Relaxed surfaces of KLa4Zn2GeAsO5 (P21/m)

Miller indices refer to the conventional cell with roughly a = 7.1 Å, b = 4.1 Å, c = 19.0 Å, beta = 97.1°. A slab's termination, or an adsorbate's site, needn't be the most stable one. Unless it was free, the lattice is the bulk crystal's, which may come from another functional.

A (010) slab (6 As, 6 Ge, 6 K, 24 La, 30 O and 12 Zn atoms), relaxed in r2SCAN:
84
Lattice="7.1004 0 0 -2.3334 18.8692 0 0 0 25.8994" pbc="T T F"
K 0.544 9.435 7.201
Ge 2.572 12.245 7.237
As 5.642 6.58 7.417
La 0.738 4.184 7.926
Zn 3.411 6.85 7.921
La 0.497 14.662 7.915
O 0.778 1.859 8.01
Zn 4.747 12.001 7.962
O 0.454 17.009 7.974
O 2.935 3.607 8.104
La 3.053 1.325 8.229
O -1.678 15.25 8.189
La -1.807 17.524 8.259
O 5.319 0.01 8.498
Zn -0.562 6.918 9.631
Zn 1.921 11.909 9.563
Ge 1.828 6.813 9.682
K 4.174 9.41 9.739
As -0.618 12.063 9.718
O 6.573 3.83 9.833
O 1.725 15.038 9.837
La 4.187 4.445 9.887
La 4.114 14.42 9.923
La 6.504 1.431 9.981
La 1.799 17.427 9.972
O 4.147 2.074 10.088
O 4.154 16.808 10.12
O -0.552 18.844 10.058
As 5.4 6.878 11.848
K 0.596 9.453 11.782
La 0.645 4.553 11.923
Zn 2.961 6.998 11.861
Zn 5.251 11.897 11.882
Ge 2.879 11.961 11.86
La 0.607 14.296 11.921
O 0.608 2.166 11.966
O 2.965 3.947 11.958
O -1.717 14.913 11.993
O 0.626 16.68 11.962
O 5.29 0.032 12.091
La 2.909 1.503 12.052
La -1.659 17.352 12.061
La 6.426 1.517 13.839
La 1.858 17.366 13.848
O -0.523 18.837 13.809
O 4.141 2.189 13.938
O 6.484 3.957 13.907
O 1.802 14.922 13.942
O 4.159 16.704 13.933
La 4.16 4.573 13.978
Ge 1.889 6.908 14.039
Zn -0.484 6.972 14.017
Zn 1.806 11.871 14.039
La 4.122 14.316 13.977
K 4.171 9.416 14.118
As -0.633 11.991 14.051
O 5.319 0.025 15.841
O 0.613 2.061 15.779
O 0.62 16.795 15.812
La 2.968 1.442 15.928
La -1.737 17.438 15.919
La 0.653 4.449 15.977
La 0.58 14.424 16.012
O 3.042 3.832 16.063
O -1.806 15.039 16.066
As 5.385 6.806 16.181
K 0.593 9.46 16.161
Ge 2.94 12.056 16.218
Zn 2.846 6.96 16.336
Zn 5.329 11.951 16.268
O -0.552 18.859 17.402
La 6.574 1.345 17.64
O 6.445 3.619 17.711
La 1.714 17.544 17.67
O 1.832 15.262 17.796
O 4.313 1.861 17.925
Zn 0.02 6.868 17.938
O 3.989 17.01 17.89
La 4.27 4.207 17.984
Zn 1.356 12.019 17.978
La 4.03 14.685 17.974
As -0.875 12.289 18.483
Ge 2.195 6.624 18.662
K 4.223 9.434 18.699

A (011) slab (6 As, 6 Ge, 6 K, 24 La, 30 O and 12 Zn atoms), relaxed in r2SCAN:
84
Lattice="7.1004 0 0 -2.3334 19.3103 0 0 0 28.589" pbc="T T F"
Ge 2.64 13.189 7.267
Zn 4.797 12.792 7.969
La 0.535 15.349 8.462
K 4.316 9.746 8.771
O -1.639 15.915 8.872
O 0.486 17.649 9.029
Zn 1.974 12.315 9.415
La -1.737 18.108 9.41
As -0.572 12.491 9.691
O 0.768 2.056 9.889
O 5.249 0.165 9.976
La 3.066 1.467 10.003
La 0.735 4.317 10.31
As 5.596 6.848 10.326
O 2.928 3.736 10.384
La 4.136 14.737 10.36
O 1.755 15.352 10.433
Zn 3.363 6.92 10.919
K 0.618 9.463 10.956
O 4.18 17.061 11.068
La 1.812 17.661 11.064
O -0.516 19.053 11.443
La 6.495 1.179 11.694
Zn 5.274 11.833 11.7
Ge 2.903 11.858 11.681
O 4.149 1.811 11.992
O 6.56 3.576 12.089
La 4.168 4.142 12.318
La 0.617 14.181 12.269
O -1.711 14.783 12.507
Ge 1.797 6.511 12.626
Zn -0.597 6.615 12.577
O 0.628 16.506 12.844
La -1.653 17.146 13.097
K 4.196 9.048 13.313
O 2.953 18.649 13.469
La 2.903 0.797 13.76
O 0.598 1.459 13.799
Zn 1.825 11.344 13.789
As -0.607 11.48 13.867
O 2.939 3.215 14.211
La 0.622 3.8 14.297
La 4.145 13.766 14.292
O 1.828 14.351 14.378
As 5.375 6.086 14.722
Zn 2.942 6.222 14.8
O 4.169 16.107 14.79
La 1.864 16.769 14.829
O -0.52 18.228 15.12
K 0.571 8.518 15.276
La 6.42 0.42 15.492
O 4.139 1.06 15.745
Zn 5.364 10.951 16.012
Ge 2.97 11.055 15.963
O 6.478 2.783 16.082
La 4.15 3.385 16.32
La 0.599 13.424 16.271
O 5.307 13.99 16.5
O 0.619 15.755 16.597
Zn -0.507 5.733 16.889
Ge 1.864 5.708 16.908
La -1.728 16.387 16.895
O 2.95 17.823 17.146
O 0.587 0.505 17.521
La 0.622 19.216 17.525
K 4.149 8.103 17.633
Zn 1.404 10.646 17.67
O 3.012 2.214 18.156
La 0.631 2.829 18.229
O 1.839 13.83 18.205
As -0.829 10.718 18.263
La 4.032 13.249 18.279
La 1.701 16.099 18.586
O -0.481 17.401 18.613
O 3.999 15.51 18.7
As 5.339 5.075 18.898
Zn 2.793 5.251 19.174
La 4.171 18.768 19.179
O 1.948 19.227 19.56
O 6.406 1.651 19.717
K 0.451 7.82 19.818
La 4.232 2.217 20.127
Zn -0.03 4.774 20.62
Ge 2.127 4.377 21.322
